Relaxed point defects in Ca6Bi2S9 (P-3m1)

Each is one defect in a periodic cell, named by the atoms that it adds and removes. Nearby atoms may have rearranged, and its site needn't be the most stable one. Unless it was free, the lattice is the bulk crystal's, which may come from another functional.

One S vacancy (Bi14Ca42S62), relaxed in r2SCAN+rVV10:
118
Lattice="2.0079 10.4332 0 -12.0472 -13.911 0 -2.0079 -3.4777 29.1761" pbc="T T T"
Ca -10.039 -8.115 1.634
Ca -8.031 -4.637 1.634
Ca -4.016 -4.637 1.634
Ca -6.024 -1.16 1.634
Ca -2.008 -1.159 1.634
Ca -4.016 2.318 1.634
Ca 0 2.318 1.634
S -8.032 -9.274 3.276
S -10.039 -5.796 3.276
S -6.023 -5.796 3.276
S -8.032 -2.319 3.276
S -4.016 -2.319 3.276
S -2.008 1.159 3.276
S 0 4.637 3.276
Ca -12.048 -13.911 4.915
Ca -10.039 -10.434 4.915
Ca -8.031 -6.956 4.914
Ca -6.023 -3.478 4.914
Ca -4.016 -0.001 4.914
Ca -2.008 3.478 4.915
Ca 0 6.955 4.914
S -10.039 -8.115 6.556
S -8.032 -4.638 6.556
S -4.016 -4.636 6.557
S -6.023 -1.16 6.557
S -2.008 -1.16 6.557
S -4.016 2.319 6.556
S 0 2.318 6.558
Ca -8.029 -9.273 8.196
Ca -10.039 -5.799 8.196
Ca -6.025 -5.795 8.196
Ca -8.029 -2.32 8.195
Ca -4.016 -2.319 8.198
Ca -2.01 1.158 8.195
Ca 0 4.639 8.195
S -12.047 -13.916 9.808
S -10.035 -10.431 9.808
S -8.031 -6.956 9.82
S -6.022 -3.479 9.818
S -4.018 -0.001 9.818
S -2.012 3.48 9.808
S 0.001 6.957 9.818
Bi -12.048 -11.592 11.701
Bi -10.039 -8.121 11.728
Bi -8.038 -4.635 11.728
Bi -4.018 -4.639 11.729
Bi -6.025 -1.157 11.729
Bi -2.006 -1.16 11.729
Bi -4.011 2.323 11.728
S -8.028 -9.272 13.143
S -10.04 -5.8 13.143
S -6.027 -5.793 13.143
S -8.049 -2.307 13.148
S -4.016 -2.318 13.143
S -1.99 1.17 13.148
S -0.001 4.617 13.148
S -10.057 -8.155 16.061
S -3.993 -4.666 16.069
S -8.056 -4.601 16.06
S -6.059 -1.164 16.069
S -1.997 -1.127 16.068
S -3.971 2.323 16.06
Bi -7.994 -9.276 17.443
Bi -10.06 -5.826 17.442
Bi -6.04 -5.762 17.441
Bi -8.157 -2.243 17.441
Bi -1.882 1.232 17.439
Bi -0.002 4.494 17.443
Bi -4.016 -2.318 17.474
S -12.047 -13.879 19.343
S -10.065 -10.452 19.345
S -1.98 3.46 19.346
S -0.004 6.962 19.348
S -8.032 -6.955 19.371
S -6.016 -3.476 19.351
S -4.02 -0.007 19.351
Ca -12.047 -11.593 20.998
Ca -10.045 -8.111 20.961
Ca -8.024 -4.634 20.961
Ca -4.01 -4.635 20.964
Ca -6.024 -1.166 20.965
Ca -2.013 -1.155 20.965
Ca -4.017 2.311 20.962
S -12.046 -9.271 22.612
S -8.036 -9.276 22.605
S -10.039 -5.791 22.604
S -6.019 -5.799 22.605
S -8.029 -2.321 22.613
S -4.015 -2.319 22.611
S -2.011 1.159 22.613
Ca -8.031 -6.955 24.242
Ca -6.021 -3.48 24.248
Ca -4.019 -0.001 24.248
Ca 0.001 6.959 24.248
Ca -12.047 -13.913 24.251
Ca -10.037 -10.433 24.251
Ca -2.009 3.479 24.25
S -12.047 -11.593 25.89
S -10.039 -8.114 25.889
S -8.031 -4.638 25.89
S -4.015 -4.637 25.891
S -6.024 -1.16 25.891
S -2.008 -1.159 25.891
S -4.017 2.318 25.889
Ca -12.047 -9.274 27.529
Ca -8.032 -9.274 27.529
Ca -10.039 -5.796 27.529
Ca -6.024 -5.797 27.529
Ca -8.032 -2.319 27.529
Ca -4.016 -2.319 27.53
Ca -2.008 1.159 27.529
S -12.047 -13.911 29.171
S -10.039 -10.434 29.171
S -8.031 -6.956 29.172
S -6.024 -3.478 29.172
S -2.008 -3.478 29.172
S -4.016 0 29.172
S -2.008 3.478 29.171
